Relaxed structures from a DFT study of these cases:
- Al in place of one Pt atom 1.0 Å below the Si-terminated PtSi(011) surface; axes b < a < c
- Al in place of one Pt atom 4.0 Å below the Si-terminated PtSi(011) surface; axes b < a < c

They can include metastable forms, forms that only their symmetry keeps from distorting, and reference structures, such as a clean host or a free molecule. Many lattices were held, and may come from another functional. Learned potentials proposed many of the starting structures, and made any amorphous part.

A slab (1 Al, 31 Pt and 32 Si atoms), relaxed in rev-vdW-DF2 with the first 20 atoms held:
64
Lattice="8.9815 0 0 -1.863 8.7861 0 0 0 24.9" pbc="T T F"
Si 0.197 2.176 5.5
Si 5.962 3.749 5.5
Si 3.756 6.569 5.5
Si 0.54 8.143 5.5
Pt 2.426 1.629 6.359
Pt 6.959 1.682 6.359
Pt 5.985 6.022 6.359
Pt 1.537 6.075 6.359
Pt -0.69 4.241 6.709
Pt 3.758 4.189 6.709
Pt -1.664 8.582 6.709
Pt 2.869 8.634 6.709
Si 4.755 2.121 7.567
Si 1.539 3.695 7.567
Si -0.667 6.514 7.567
Si 5.098 8.088 7.567
Si 1.659 0.991 8.597
Si 7.425 2.565 8.597
Si 5.218 5.384 8.597
Si 2.002 6.958 8.597
Pt 3.857 0.475 9.498
Pt 8.393 0.523 9.528
Pt 7.415 4.871 9.495
Pt 2.991 4.914 9.552
Pt 5.21 3.031 9.844
Pt 0.725 3.078 9.766
Pt -0.227 7.43 9.791
Pt 4.291 7.488 9.789
Si 2.968 2.55 10.64
Si 0.761 5.356 10.637
Si 6.527 6.96 10.64
Si 6.182 0.957 10.736
Si -0.162 1.429 11.74
Si 6.583 4.242 11.711
Si 1.198 8.645 11.717
Si 3.435 5.825 11.768
Pt -0.157 3.74 12.474
Pt 3.398 8.15 12.581
Pt -1.012 8.154 12.554
Pt 4.434 3.725 12.666
Pt 2.136 1.922 12.84
Pt 5.708 6.348 12.807
Pt 1.219 6.289 12.859
Pt 6.704 1.835 13.046
Si 2.108 4.165 13.698
Si -1.026 5.858 13.699
Si 4.411 1.451 13.755
Si 5.746 8.538 13.979
Si 7.923 3.24 14.758
Si 1.066 0.332 14.872
Si 2.432 7.503 14.883
Si 4.724 4.595 14.966
Pt 1.106 2.627 15.646
Pt 0.185 7.007 15.641
Pt 4.679 7.013 15.574
Pt 3.376 0.865 15.784
Pt 5.812 2.468 15.801
Pt 2.445 5.139 15.808
Pt 6.949 5.234 15.773
Si 6.815 7.684 16.533
Al 8.103 1.381 16.647
Si 5.553 0.178 16.792
Si 0.188 4.721 16.807
Si 3.44 3.092 16.855

A slab (1 Al, 31 Pt and 32 Si atoms), relaxed in rev-vdW-DF2 with the first 20 atoms held:
64
Lattice="8.9815 0 0 -1.863 8.7861 0 0 0 24.9" pbc="T T F"
Si 0.197 2.176 5.5
Si 5.962 3.749 5.5
Si 3.756 6.569 5.5
Si 0.54 8.143 5.5
Pt 2.426 1.629 6.359
Pt 6.959 1.682 6.359
Pt 5.985 6.022 6.359
Pt 1.537 6.075 6.359
Pt -0.69 4.241 6.709
Pt 3.758 4.189 6.709
Pt -1.664 8.582 6.709
Pt 2.869 8.634 6.709
Si 4.755 2.121 7.567
Si 1.539 3.695 7.567
Si -0.667 6.514 7.567
Si 5.098 8.088 7.567
Si 1.659 0.991 8.597
Si 7.425 2.565 8.597
Si 5.218 5.384 8.597
Si 2.002 6.958 8.597
Pt 3.873 0.443 9.534
Pt 8.37 0.509 9.482
Pt 7.439 4.846 9.48
Pt 2.961 4.908 9.467
Pt 0.73 3.059 9.808
Pt 5.185 3.064 9.81
Pt -0.243 7.433 9.798
Pt 4.301 7.436 9.868
Si 6.155 0.95 10.627
Si 2.975 2.549 10.638
Si 0.734 5.339 10.618
Si 6.551 6.92 10.696
Si -0.149 1.462 11.692
Si 6.653 4.339 11.739
Si 3.303 5.841 11.67
Si 1.219 8.639 11.769
Pt -0.099 3.7 12.623
Pt -1.123 8.188 12.623
Pt 4.407 3.945 12.68
Pt 3.488 8.052 12.727
Pt 2.214 1.92 12.832
Pt 6.58 1.974 12.773
Pt 1.171 6.324 12.795
Al 5.579 6.284 13.021
Si -1.013 5.838 13.717
Si 5.711 8.744 13.726
Si 4.424 1.492 13.756
Si 2.096 4.192 13.76
Si 1.202 0.33 14.928
Si 7.971 3.139 14.928
Si 2.51 7.525 14.981
Si 4.688 4.663 15.063
Pt 4.849 7.058 15.444
Pt 1.257 2.654 15.645
Pt 0.248 6.973 15.622
Pt 5.71 2.59 15.66
Pt 3.453 0.852 15.834
Pt 7.003 5.234 15.816
Pt 7.93 0.838 15.878
Pt 2.458 5.219 15.877
Si 5.699 0.33 16.804
Si 0.226 4.693 16.829
Si 7.043 7.526 16.783
Si 3.448 3.115 16.864
